Relaxed structures from a DFT study of interstitial H at the coincidence interface of Al3Sc(111) with two sheets of graphene

They can include metastable forms and reference structures, such as a clean host or a free molecule. Learned potentials proposed many of the starting structures, and made any amorphous part.

A periodic cell (Al81HSc27), relaxed in r2SCAN+rVV10:
109
Lattice="12.2402 0 0 0 12.2402 0 0 0 12.2402" pbc="T T T"
Sc 0.019 0.017 0.016
Sc 8.162 0.002 0.001
Al 6.123 2.041 -0.001
Sc 0.003 8.163 0.001
Sc 8.163 8.163 -0.001
Al 10.204 10.204 0.006
H 1.119 1.121 1.129
Al 6.123 0 2.04
Al 4.06 2.034 2.033
Al 8.165 2.043 2.041
Al 2.034 4.06 2.032
Al 6.115 4.079 2.036
Al 10.181 4.106 2.042
Al -0.001 6.123 2.04
Al 4.079 6.114 2.036
Al 8.154 6.123 2.039
Al 2.043 8.166 2.041
Al 6.123 8.154 2.039
Al 10.198 8.16 2.041
Al 4.105 10.18 2.042
Al 8.159 10.198 2.041
Al 12.238 10.197 2.047
Al 10.197 12.238 2.048
Al 12.125 2.084 2.08
Al 2.084 12.126 2.081
Al 2.033 2.033 4.062
Al 6.114 2.037 4.078
Al 10.18 2.043 4.104
Sc 4.074 4.075 4.074
Sc 8.149 4.083 4.082
Sc 12.233 4.08 4.079
Al 2.037 6.114 4.078
Al 6.118 6.118 4.076
Al 10.194 6.122 4.084
Sc 4.082 8.149 4.082
Sc 8.159 8.16 4.08
Sc 12.238 8.158 4.081
Al 2.043 10.18 4.105
Al 6.121 10.194 4.085
Al 10.195 10.196 4.084
Sc 4.08 12.232 4.08
Sc 8.157 12.239 4.082
Sc 12.232 12.233 4.099
Al 2.041 0.001 6.123
Al 0 2.041 6.123
Al 4.079 2.037 6.114
Al 8.153 2.04 6.122
Al 2.037 4.079 6.114
Al 6.118 4.076 6.117
Al 10.194 4.085 6.12
Al 4.076 6.118 6.117
Al 8.158 6.121 6.12
Al 12.237 6.122 6.121
Al 2.04 8.153 6.122
Al 6.121 8.158 6.12
Al 10.199 8.161 6.122
Al 4.086 10.195 6.12
Al 8.16 10.199 6.122
Al 12.239 10.197 6.126
Al 6.122 12.237 6.121
Al 10.197 12.238 6.126
Sc 4.082 4.083 8.147
Sc 0.002 0.002 8.162
Sc 8.162 0 8.162
Al 2.042 2.042 8.164
Al 6.122 2.04 8.152
Al 10.198 2.043 8.159
Sc 8.16 4.081 8.159
Sc 12.238 4.083 8.156
Al 2.04 6.123 8.153
Al 6.121 6.121 8.157
Al 10.199 6.124 8.16
Sc 0 8.163 8.162
Sc 4.081 8.159 8.158
Sc 8.163 8.163 8.162
Al 2.042 10.198 8.158
Al 6.123 10.199 8.159
Al 10.202 10.202 8.163
Sc 4.083 12.238 8.156
Al 10.203 0.007 10.202
Al 4.104 2.044 10.179
Al 8.159 2.043 10.197
Al 12.238 2.049 10.195
Al 2.043 4.105 10.18
Al 6.121 4.085 10.193
Al 10.196 4.086 10.195
Al 4.085 6.122 10.193
Al 8.161 6.123 10.198
Al 12.238 6.127 10.196
Al 2.043 8.159 10.197
Al 6.123 8.161 10.198
Al 10.203 8.164 10.202
Al 0.007 10.203 10.202
Al 4.086 10.196 10.195
Al 8.164 10.202 10.201
Al 2.049 12.238 10.195
Al 6.127 12.238 10.196
Al 2.082 2.083 12.127
Al 10.196 2.049 12.236
Sc 4.081 4.081 12.231
Sc 8.157 4.083 12.237
Sc 12.233 4.099 12.232
Al 2.041 6.123 12.239
Al 6.122 6.122 12.235
Al 10.197 6.127 12.237
Sc 4.083 8.157 12.238
Al 2.049 10.197 12.236
Al 6.127 10.197 12.237
Sc 4.099 12.233 12.231

A periodic cell (Al81HSc27), relaxed in r2SCAN+rVV10:
109
Lattice="12.2402 0 0 0 12.2402 0 0 0 12.2402" pbc="T T T"
Sc 0.044 0.01 0.019
Sc 4.016 0.009 0.019
Al 6.11 2.033 0.007
Al 10.191 2.033 0.008
Sc 4.078 4.078 0.007
Sc 8.15 4.079 0.007
Sc 12.223 4.079 0.007
Al 2.03 6.112 0.01
Al 6.115 6.118 0.008
Al 10.186 6.118 0.008
Sc 4.075 8.149 0.008
Sc 12.226 8.149 0.008
Sc 8.15 8.16 0.008
Al 6.103 10.205 0.009
Al 10.198 10.204 0.01
Sc 8.15 12.238 0.008
H 2.032 0.407 0.424
Al 8.151 2.036 2.045
Al 8.15 6.119 2.049
Al 6.112 8.157 2.048
Al 10.188 8.157 2.048
Al 4.07 10.19 2.049
Al 8.151 10.202 2.046
Al 12.231 10.19 2.049
Al 6.11 12.238 2.043
Al 10.191 12.239 2.044
Al 4.084 2.054 2.064
Al 12.217 2.055 2.064
Al 2.03 4.076 2.06
Al 6.113 4.079 2.05
Al 10.188 4.079 2.05
Al 4.072 6.116 2.05
Al 12.229 6.116 2.05
Al 2.03 8.154 2.053
Al 2.03 12.172 2.171
Al 6.113 2.041 4.088
Al 10.188 2.041 4.088
Al 2.03 2.05 4.087
Sc 4.073 4.084 4.093
Sc 8.15 4.078 4.087
Sc 12.228 4.084 4.093
Al 2.031 6.12 4.091
Al 6.114 6.119 4.09
Al 10.186 6.119 4.09
Sc 4.075 8.155 4.09
Sc 8.15 8.161 4.086
Sc 12.226 8.155 4.09
Al 2.03 10.178 4.117
Al 6.113 10.197 4.086
Al 10.188 10.197 4.086
Sc 4.079 12.238 4.088
Sc 8.151 12.239 4.088
Sc 12.222 12.238 4.089
Al 2.03 0.002 6.121
Al 6.115 -0.001 6.127
Al 10.186 -0.001 6.128
Al 4.072 2.042 6.126
Al 8.15 2.039 6.128
Al 12.229 2.042 6.126
Al 2.031 4.081 6.129
Al 6.114 4.08 6.128
Al 10.186 4.081 6.128
Al 4.075 6.12 6.129
Al 8.15 6.12 6.129
Al 12.225 6.12 6.128
Al 2.03 8.153 6.13
Al 6.114 8.159 6.128
Al 10.187 8.159 6.129
Al 4.074 10.196 6.128
Al 8.151 10.2 6.128
Al 12.227 10.196 6.128
Sc 12.225 -0.001 8.157
Al 2.03 2.043 8.162
Al 6.112 2.039 8.166
Al 10.189 2.039 8.166
Sc 4.075 4.081 8.163
Sc 8.15 4.077 8.17
Sc 12.226 4.081 8.163
Al 2.03 6.121 8.161
Al 6.113 6.12 8.168
Al 10.188 6.12 8.168
Sc 4.073 8.158 8.166
Sc 8.15 8.163 8.172
Sc 12.228 8.157 8.166
Al 2.03 10.195 8.161
Al 6.112 10.199 8.169
Al 10.189 10.199 8.17
Sc 4.075 12.239 8.157
Sc 8.151 12.239 8.169
Al 2.03 12.221 10.148
Al 6.103 -0.001 10.213
Al 10.197 0.001 10.214
Al 4.071 2.039 10.198
Al 8.151 2.036 10.211
Al 12.23 2.04 10.198
Al 2.03 4.106 10.187
Al 6.112 4.077 10.206
Al 10.189 4.077 10.206
Al 4.074 6.119 10.205
Al 8.15 6.119 10.208
Al 12.227 6.119 10.205
Al 2.03 8.153 10.204
Al 6.112 8.16 10.208
Al 10.19 8.161 10.208
Al 4.072 10.198 10.206
Al 8.15 10.203 10.212
Al 12.229 10.198 10.207
Al 2.03 2.159 12.178
Al 2.03 10.139 12.227

A periodic cell (Al81HSc27), relaxed in r2SCAN+rVV10:
109
Lattice="12.2402 0 0 0 12.2402 0 0 0 12.2402" pbc="T T T"
Sc 8.156 0.001 -0.001
Al 2.038 2.041 0.025
Sc 8.158 4.081 -0.001
Sc 4.077 8.16 0
Sc 12.237 8.161 0
Al 2.038 0.027 2.04
Al 10.196 0 2.04
Al 0.022 2.042 2.04
H 2.037 2.041 2.039
Al 4.053 2.039 2.039
Al 8.157 2.041 2.039
Al 2.036 4.054 2.038
Al 6.119 4.082 2.039
Al 10.197 4.083 2.04
Al 4.081 6.121 2.039
Al 8.158 6.12 2.04
Al 12.234 6.121 2.04
Al 2.037 8.161 2.039
Al 6.118 8.162 2.039
Al 10.197 8.16 2.04
Al 4.081 10.201 2.039
Al 8.157 10.202 2.039
Al 12.234 10.201 2.04
Al 6.118 12.238 2.039
Sc 8.157 0 4.08
Al 2.037 2.04 4.054
Al 6.118 2.04 4.081
Al 10.197 2.041 4.083
Sc 4.083 4.086 4.085
Sc 8.158 4.081 4.079
Sc 12.233 4.087 4.085
Al 2.038 6.121 4.083
Al 6.12 6.122 4.081
Al 10.196 6.123 4.081
Sc 4.077 8.16 4.079
Sc 8.158 8.161 4.08
Sc 12.238 8.161 4.079
Al 2.038 10.201 4.082
Al 6.12 10.199 4.081
Al 10.195 10.199 4.081
Sc 4.083 12.235 4.084
Sc 12.233 12.235 4.085
Al 2.037 -0.001 6.12
Al 10.195 0 6.122
Al 4.081 2.04 6.119
Al 8.157 2.041 6.119
Al 12.236 2.041 6.12
Al 2.037 4.082 6.12
Al 6.121 4.082 6.121
Al 10.195 4.082 6.122
Al 4.079 6.123 6.121
Al 8.159 6.121 6.12
Al 12.235 6.123 6.122
Al 2.037 8.161 6.12
Al 6.118 8.162 6.119
Al 10.198 8.16 6.12
Al 4.079 10.198 6.121
Al 8.157 10.201 6.12
Al 12.237 10.198 6.122
Al 6.12 12.239 6.121
Sc 4.077 0.001 8.159
Sc 8.158 -0.001 8.159
Sc 12.237 0.001 8.16
Al 2.037 2.041 8.16
Al 6.118 2.04 8.16
Al 10.197 2.041 8.159
Sc 4.078 4.081 8.159
Sc 8.157 4.083 8.16
Sc 12.237 4.081 8.16
Al 2.037 6.121 8.16
Al 6.118 6.121 8.16
Al 10.197 6.121 8.16
Sc 4.079 8.16 8.159
Sc 8.157 8.161 8.159
Sc 12.236 8.161 8.16
Al 2.038 10.201 8.159
Al 6.118 10.201 8.159
Al 10.197 10.201 8.159
Al 2.037 0 10.199
Al 6.12 -0.001 10.197
Al 10.194 0 10.198
Al 4.079 2.04 10.199
Al 8.158 2.041 10.2
Al 12.234 2.041 10.2
Al 2.038 4.082 10.199
Al 6.12 4.081 10.197
Al 10.195 4.083 10.197
Al 4.078 6.123 10.197
Al 8.158 6.121 10.199
Al 12.236 6.123 10.197
Al 2.037 8.16 10.199
Al 6.116 8.161 10.199
Al 10.197 8.16 10.2
Al 4.08 10.199 10.197
Al 8.156 10.201 10.199
Al 12.236 10.199 10.198
Al 6.118 2.04 12.236
Al 10.197 2.041 12.238
Sc 4.082 4.086 12.234
Sc 12.232 4.087 12.235
Al 2.037 6.121 12.237
Al 6.12 6.123 12.238
Al 10.195 6.123 12.238
Sc 8.157 8.161 12.239
Al 2.037 10.201 12.236
Al 6.119 10.199 12.238
Al 10.195 10.199 12.238
Sc 4.082 12.235 12.234
Sc 12.232 12.235 12.234

A periodic cell (Al54C64HSc18), relaxed in r2SCAN+rVV10 with the first 44 atoms held:
137
Lattice="8.6554 4.9972 0 -8.6554 4.9972 0 0 0 22.6063" pbc="T T T"
C -0.731 1.244 16.466
C 2.155 1.244 16.472
C -2.894 2.493 16.453
C -0.009 2.493 16.47
C 1.433 2.492 16.475
C 4.319 2.493 16.47
C -5.058 3.741 16.466
C -2.172 3.741 16.467
C -0.73 3.742 16.472
C 2.155 3.742 16.477
C 3.598 3.743 16.466
C 6.482 3.743 16.467
C -7.221 4.992 16.475
C -4.337 4.991 16.477
C -2.893 4.991 16.479
C -0.01 4.992 16.477
C 1.433 4.992 16.479
C 4.319 4.992 16.453
C 5.761 4.992 16.453
C 8.646 4.992 16.477
C -5.058 6.242 16.475
C -2.172 6.242 16.477
C -0.73 6.241 16.475
C 2.155 6.242 16.467
C 3.598 6.241 16.453
C 6.482 6.241 16.453
C -2.894 7.49 16.472
C -0.008 7.489 16.477
C 1.434 7.49 16.472
C 4.319 7.49 16.453
C -0.73 8.739 16.479
C 2.155 8.739 16.47
Al -2.2 2.061 20.087
Al 0.738 2.064 20.078
Al -6.503 4.604 20.078
Al -0.728 4.604 20.079
Al 5.04 4.607 20.087
Al -5.081 7.057 20.078
Al -2.149 7.057 20.079
Al 0.686 7.061 20.079
Al 3.625 7.058 20.087
Sc -3.615 4.575 20.22
Sc 2.155 4.575 20.22
Sc 7.925 4.575 20.22
Al -0.734 1.254 2.305
Sc 2.151 1.255 2.299
Al -5.061 3.754 2.306
Al -2.18 3.754 2.307
Al 0.709 3.754 2.304
Al 3.591 3.754 2.305
Al 6.48 3.754 2.304
Al -3.62 6.25 2.305
Sc -0.734 6.251 2.302
Al 2.15 6.251 2.305
Sc 5.036 6.251 2.299
Al 0.705 8.751 2.305
Al -2.181 2.089 4.661
Al 0.706 2.091 4.66
Al 3.587 2.091 4.661
Al -6.507 4.589 4.657
Sc -3.62 4.592 4.678
Al -0.739 4.586 4.664
Sc 2.144 4.592 4.675
Al 5.033 4.589 4.661
Sc 7.918 4.585 4.676
Al -2.181 7.089 4.662
Al 0.703 7.087 4.666
Al 3.592 7.088 4.657
Al 0.689 0.433 7.032
Sc -0.745 2.926 6.989
Sc 5.027 2.923 6.99
Al 3.584 5.411 7.032
Sc 2.15 7.928 6.988
Al -3.625 2.956 7.061
Al 2.143 2.958 7.062
Al -5.045 5.413 7.063
Al -2.191 5.42 7.075
Al 0.725 5.412 7.083
Al 6.495 5.41 7.065
Al -0.739 7.954 7.08
Sc 2.131 1.258 9.349
Sc 5.011 6.262 9.349
Sc -0.726 6.277 9.398
Al -0.763 1.253 9.506
Al -5.068 3.767 9.472
Al -2.223 3.772 9.508
Al 0.712 3.752 9.503
Al 3.558 3.757 9.502
Al 6.465 3.781 9.504
Al -3.64 6.232 9.512
Al 2.174 6.188 9.462
Al 0.648 8.83 9.462
H 0.829 7.172 10.318
C 0.034 0.03 13.136
C -2.128 1.28 13.123
C 0.755 1.279 13.125
C 2.199 1.28 13.117
C -4.293 2.53 13.121
C -1.407 2.529 13.13
C 0.035 2.529 13.132
C 2.921 2.53 13.125
C 4.363 2.529 13.131
C -6.457 3.778 13.134
C -3.571 3.779 13.13
C -2.129 3.778 13.134
C 0.757 3.778 13.139
C 2.199 3.779 13.136
C 5.084 3.778 13.131
C 6.527 3.778 13.138
C -5.734 5.026 13.123
C -4.292 5.027 13.131
C -1.407 5.027 13.144
C 0.035 5.028 13.149
C 2.92 5.027 13.134
C 4.362 5.027 13.123
C 7.248 5.027 13.134
C -3.571 6.277 13.135
C -2.129 6.277 13.144
C 2.199 6.277 13.142
C 5.084 6.277 13.113
C -1.407 7.526 13.147
C 2.92 7.526 13.132
C 0.756 8.775 13.142
C 0.756 6.277 13.153
C 0.035 7.526 13.153
Al 0.732 0.431 22.516
Al -3.618 2.887 22.518
Al 2.153 2.887 22.517
Al -5.082 5.427 22.516
Al -2.155 5.427 22.519
Al 0.689 5.428 22.516
Al 3.616 5.428 22.517
Al 6.46 5.427 22.517
Al -0.732 7.884 22.518
Sc -0.732 2.916 22.577
Sc 5.038 2.916 22.577
Sc 2.152 7.913 22.578

A periodic cell (Al54C64HSc18), relaxed in r2SCAN+rVV10 with the first 44 atoms held:
137
Lattice="8.6554 4.9972 0 -8.6554 4.9972 0 0 0 22.6063" pbc="T T T"
C -0.731 1.244 16.466
C 2.155 1.244 16.472
C -2.894 2.493 16.453
C -0.009 2.493 16.47
C 1.433 2.492 16.475
C 4.319 2.493 16.47
C -5.058 3.741 16.466
C -2.172 3.741 16.467
C -0.73 3.742 16.472
C 2.155 3.742 16.477
C 3.598 3.743 16.466
C 6.482 3.743 16.467
C -7.221 4.992 16.475
C -4.337 4.991 16.477
C -2.893 4.991 16.479
C -0.01 4.992 16.477
C 1.433 4.992 16.479
C 4.319 4.992 16.453
C 5.761 4.992 16.453
C 8.646 4.992 16.477
C -5.058 6.242 16.475
C -2.172 6.242 16.477
C -0.73 6.241 16.475
C 2.155 6.242 16.467
C 3.598 6.241 16.453
C 6.482 6.241 16.453
C -2.894 7.49 16.472
C -0.008 7.489 16.477
C 1.434 7.49 16.472
C 4.319 7.49 16.453
C -0.73 8.739 16.479
C 2.155 8.739 16.47
Al -2.2 2.061 20.087
Al 0.738 2.064 20.078
Al -6.503 4.604 20.078
Al -0.728 4.604 20.079
Al 5.04 4.607 20.087
Al -5.081 7.057 20.078
Al -2.149 7.057 20.079
Al 0.686 7.061 20.079
Al 3.625 7.058 20.087
Sc -3.615 4.575 20.22
Sc 2.155 4.575 20.22
Sc 7.925 4.575 20.22
Al -0.737 1.255 2.306
Sc 2.148 1.255 2.299
Al -5.063 3.755 2.305
Al -2.182 3.755 2.306
Al 0.707 3.755 2.305
Al 3.588 3.754 2.307
Al 6.477 3.755 2.305
Al -3.622 6.252 2.305
Sc -0.737 6.253 2.3
Al 2.148 6.251 2.306
Sc 5.034 6.252 2.302
Al 0.703 8.753 2.304
Al -2.185 2.091 4.667
Al 0.703 2.092 4.657
Al 3.586 2.09 4.662
Al -6.511 4.59 4.661
Sc -3.625 4.587 4.676
Al -0.74 4.59 4.658
Sc 2.147 4.593 4.678
Al 5.028 4.587 4.664
Sc 7.911 4.593 4.675
Al -2.183 7.089 4.661
Al 0.699 7.089 4.661
Al 3.586 7.09 4.662
Al 0.693 0.416 7.033
Sc -0.74 2.932 6.99
Sc 5.022 2.927 6.99
Al -2.201 5.431 7.033
Sc 2.137 7.922 6.988
Al -3.629 2.96 7.082
Al 2.141 2.957 7.061
Al -5.05 5.413 7.065
Al 0.72 5.415 7.064
Al 3.576 5.422 7.074
Al 6.49 5.414 7.083
Al -0.747 7.957 7.062
Sc 2.12 1.267 9.349
Sc -0.76 6.257 9.35
Sc 5.037 6.279 9.398
Al -0.719 1.193 9.459
Al -5.083 3.784 9.495
Al -2.245 3.835 9.466
Al 0.696 3.769 9.48
Al 3.539 3.773 9.5
Al 6.476 3.756 9.504
Al 2.125 6.234 9.508
Al -3.654 6.253 9.517
Al 0.668 8.757 9.508
H -2.072 2.183 10.318
C 0.117 0.076 13.134
C -2.046 1.326 13.126
C 0.837 1.326 13.123
C 2.281 1.326 13.116
C -4.212 2.576 13.12
C -1.325 2.575 13.131
C 0.116 2.576 13.131
C 3.002 2.576 13.123
C 4.445 2.575 13.129
C -6.375 3.824 13.133
C -3.489 3.825 13.127
C -2.047 3.824 13.132
C 0.838 3.825 13.136
C 2.28 3.825 13.133
C 5.166 3.824 13.129
C 6.608 3.824 13.136
C -5.653 5.073 13.123
C -4.211 5.074 13.129
C -1.325 5.074 13.14
C 0.117 5.074 13.144
C 3.001 5.074 13.131
C 4.444 5.073 13.121
C 7.33 5.073 13.133
C -3.49 6.323 13.132
C -2.047 6.323 13.14
C 0.838 6.323 13.147
C 2.28 6.323 13.137
C 5.166 6.323 13.113
C -1.325 7.572 13.143
C 0.117 7.572 13.147
C 3.001 7.572 13.131
C 0.838 8.821 13.139
Al 0.73 0.432 22.516
Al -3.619 2.887 22.519
Al 2.151 2.887 22.517
Al -5.083 5.428 22.516
Al -2.154 5.428 22.517
Al 0.688 5.428 22.517
Al 3.614 5.427 22.52
Al 6.458 5.428 22.517
Al -0.734 7.885 22.518
Sc -0.733 2.917 22.578
Sc 5.037 2.916 22.578
Sc 2.152 7.914 22.577

A periodic cell (Al54C64HSc18), relaxed in r2SCAN+rVV10 with the first 44 atoms held:
137
Lattice="8.6554 4.9972 0 -8.6554 4.9972 0 0 0 22.6063" pbc="T T T"
C -0.731 1.244 16.466
C 2.155 1.244 16.472
C -2.894 2.493 16.453
C -0.009 2.493 16.47
C 1.433 2.492 16.475
C 4.319 2.493 16.47
C -5.058 3.741 16.466
C -2.172 3.741 16.467
C -0.73 3.742 16.472
C 2.155 3.742 16.477
C 3.598 3.743 16.466
C 6.482 3.743 16.467
C -7.221 4.992 16.475
C -4.337 4.991 16.477
C -2.893 4.991 16.479
C -0.01 4.992 16.477
C 1.433 4.992 16.479
C 4.319 4.992 16.453
C 5.761 4.992 16.453
C 8.646 4.992 16.477
C -5.058 6.242 16.475
C -2.172 6.242 16.477
C -0.73 6.241 16.475
C 2.155 6.242 16.467
C 3.598 6.241 16.453
C 6.482 6.241 16.453
C -2.894 7.49 16.472
C -0.008 7.489 16.477
C 1.434 7.49 16.472
C 4.319 7.49 16.453
C -0.73 8.739 16.479
C 2.155 8.739 16.47
Al -2.2 2.061 20.087
Al 0.738 2.064 20.078
Al -6.503 4.604 20.078
Al -0.728 4.604 20.079
Al 5.04 4.607 20.087
Al -5.081 7.057 20.078
Al -2.149 7.057 20.079
Al 0.686 7.061 20.079
Al 3.625 7.058 20.087
Sc -3.615 4.575 20.22
Sc 2.155 4.575 20.22
Sc 7.925 4.575 20.22
Al -0.735 1.251 2.306
Sc 2.151 1.252 2.302
Al -5.061 3.752 2.305
Al -2.18 3.752 2.305
Al 0.71 3.752 2.304
Al 3.591 3.751 2.306
Al 6.479 3.751 2.306
Al -3.62 6.248 2.306
Sc -0.734 6.249 2.299
Al 2.151 6.249 2.305
Sc 5.036 6.249 2.3
Al 0.705 8.749 2.307
Al -2.183 2.087 4.662
Al 0.704 2.088 4.663
Al 3.588 2.086 4.667
Al -6.509 4.583 4.664
Sc -3.626 4.589 4.676
Al -0.738 4.585 4.662
Sc 2.148 4.582 4.676
Al 5.033 4.586 4.658
Sc 7.92 4.589 4.678
Al -2.179 7.085 4.657
Al 0.704 7.083 4.661
Al 3.591 7.085 4.661
Sc -0.743 2.919 6.991
Sc 5.035 2.926 6.99
Al -2.187 5.407 7.034
Al 3.573 5.425 7.033
Sc 2.14 7.918 6.989
Al 0.695 0.418 7.074
Al -3.628 2.953 7.062
Al 2.146 2.952 7.081
Al -5.045 5.408 7.084
Al 0.725 5.406 7.066
Al 6.494 5.409 7.064
Al -0.74 7.948 7.061
Sc 2.158 1.273 9.399
Sc 5.015 6.249 9.35
Sc -0.759 6.256 9.35
Al -0.757 1.227 9.503
Al -5.059 3.744 9.495
Al -2.212 3.751 9.514
Al 0.695 3.775 9.507
Al 3.53 3.825 9.459
Al 6.472 3.762 9.479
Al -3.597 6.182 9.467
Al 2.123 6.246 9.512
Al 0.661 8.765 9.504
H 3.713 2.158 10.32
C 0.113 0.234 13.132
C -2.049 1.484 13.12
C 0.834 1.484 13.121
C 2.277 1.484 13.115
C -4.215 2.734 13.119
C -1.329 2.733 13.124
C 0.113 2.734 13.126
C 2.999 2.734 13.124
C 4.441 2.734 13.13
C -6.379 3.982 13.132
C -3.493 3.983 13.124
C -2.051 3.983 13.126
C 0.835 3.982 13.131
C 2.277 3.983 13.13
C 5.163 3.982 13.128
C 6.605 3.982 13.135
C -5.656 5.231 13.121
C -4.214 5.232 13.126
C -1.329 5.232 13.134
C 0.113 5.232 13.138
C 2.998 5.232 13.129
C 4.441 5.231 13.119
C 7.327 5.231 13.132
C -3.493 6.481 13.129
C -2.05 6.481 13.136
C 0.835 6.481 13.143
C 2.277 6.481 13.135
C 5.163 6.481 13.111
C -1.329 7.73 13.143
C 0.113 7.73 13.147
C 2.998 7.73 13.13
C 0.835 8.979 13.139
Al 0.73 0.428 22.519
Al -3.618 2.887 22.518
Al 2.153 2.885 22.517
Al -5.082 5.426 22.516
Al -2.154 5.427 22.517
Al 0.689 5.426 22.516
Al 3.617 5.426 22.518
Al 6.46 5.426 22.518
Al -0.733 7.882 22.517
Sc -0.732 2.915 22.577
Sc 5.038 2.914 22.578
Sc 2.153 7.912 22.577

A periodic cell (Al54C64HSc18), relaxed in r2SCAN+rVV10 with the first 44 atoms held:
137
Lattice="8.6554 4.9972 0 -8.6554 4.9972 0 0 0 22.6063" pbc="T T T"
C -0.731 1.244 16.466
C 2.155 1.244 16.472
C -2.894 2.493 16.453
C -0.009 2.493 16.47
C 1.433 2.492 16.475
C 4.319 2.493 16.47
C -5.058 3.741 16.466
C -2.172 3.741 16.467
C -0.73 3.742 16.472
C 2.155 3.742 16.477
C 3.598 3.743 16.466
C 6.482 3.743 16.467
C -7.221 4.992 16.475
C -4.337 4.991 16.477
C -2.893 4.991 16.479
C -0.01 4.992 16.477
C 1.433 4.992 16.479
C 4.319 4.992 16.453
C 5.761 4.992 16.453
C 8.646 4.992 16.477
C -5.058 6.242 16.475
C -2.172 6.242 16.477
C -0.73 6.241 16.475
C 2.155 6.242 16.467
C 3.598 6.241 16.453
C 6.482 6.241 16.453
C -2.894 7.49 16.472
C -0.008 7.489 16.477
C 1.434 7.49 16.472
C 4.319 7.49 16.453
C -0.73 8.739 16.479
C 2.155 8.739 16.47
Al -2.2 2.061 20.087
Al 0.738 2.064 20.078
Al -6.503 4.604 20.078
Al -0.728 4.604 20.079
Al 5.04 4.607 20.087
Al -5.081 7.057 20.078
Al -2.149 7.057 20.079
Al 0.686 7.061 20.079
Al 3.625 7.058 20.087
Sc -3.615 4.575 20.22
Sc 2.155 4.575 20.22
Sc 7.925 4.575 20.22
Al -0.735 1.253 2.305
Sc 2.149 1.253 2.298
Al -5.064 3.752 2.311
Al -2.18 3.753 2.305
Al 0.707 3.752 2.307
Al 3.59 3.753 2.305
Al 6.476 3.752 2.308
Al 2.15 6.249 2.305
Sc 5.035 6.25 2.299
Al -3.621 6.25 2.306
Sc -0.734 6.251 2.303
Al 0.703 8.751 2.305
Al -2.178 2.092 4.663
Al 0.709 2.088 4.667
Al 3.592 2.091 4.663
Al -6.51 4.592 4.67
Sc -3.621 4.591 4.672
Al -0.735 4.587 4.667
Sc 2.147 4.587 4.665
Al 5.031 4.59 4.668
Sc 7.915 4.59 4.666
Al -2.179 7.089 4.668
Al 0.71 7.091 4.669
Al 3.595 7.084 4.669
Al -3.631 2.943 7.036
Sc -0.737 2.935 7.011
Sc 5.038 2.925 7.013
Al -5.061 5.414 7.038
Al -2.216 5.405 7.05
Sc 2.15 7.927 7.013
Al 0.675 0.413 7.053
Al 2.15 2.955 7.056
Al 0.724 5.417 7.055
Al 3.561 5.41 7.054
Al 6.495 5.417 7.058
Al -0.736 7.951 7.053
Sc 2.139 1.261 9.346
Sc -0.783 6.245 9.347
Sc 5.018 6.268 9.347
Al -0.737 1.224 9.511
Al -2.183 3.689 9.495
Al -5.04 3.785 9.482
Al 0.738 3.774 9.493
Al 3.545 3.794 9.51
Al 6.498 3.796 9.494
Al 2.131 6.237 9.504
Al -3.696 6.307 9.497
Al 0.668 8.769 9.502
H -2.327 5.351 10.305
C 0.092 0.075 13.134
C -2.07 1.325 13.123
C 0.813 1.325 13.124
C 2.256 1.325 13.117
C -4.236 2.575 13.121
C -1.35 2.574 13.13
C 0.092 2.575 13.132
C 2.978 2.575 13.125
C 4.42 2.575 13.132
C -6.399 3.823 13.132
C -3.514 3.824 13.131
C -2.071 3.824 13.136
C 0.814 3.823 13.137
C 2.256 3.824 13.134
C 5.142 3.823 13.131
C 6.584 3.824 13.137
C -5.677 5.072 13.124
C -4.235 5.073 13.132
C -1.35 5.073 13.146
C 0.092 5.073 13.147
C 2.977 5.073 13.133
C 4.419 5.072 13.123
C 7.306 5.072 13.133
C -3.514 6.322 13.137
C -2.071 6.322 13.147
C 0.814 6.322 13.147
C 2.256 6.322 13.137
C 5.141 6.322 13.113
C -1.35 7.571 13.146
C 0.092 7.571 13.147
C 2.977 7.571 13.13
C 0.814 8.82 13.138
Al 0.733 0.431 22.514
Al -3.618 2.888 22.519
Al 2.152 2.886 22.517
Al -5.081 5.426 22.517
Al -2.152 5.428 22.516
Al 0.689 5.427 22.518
Al 3.617 5.428 22.515
Al 6.459 5.426 22.517
Al -0.733 7.885 22.519
Sc -0.733 2.915 22.58
Sc 5.037 2.915 22.58
Sc 2.153 7.913 22.582
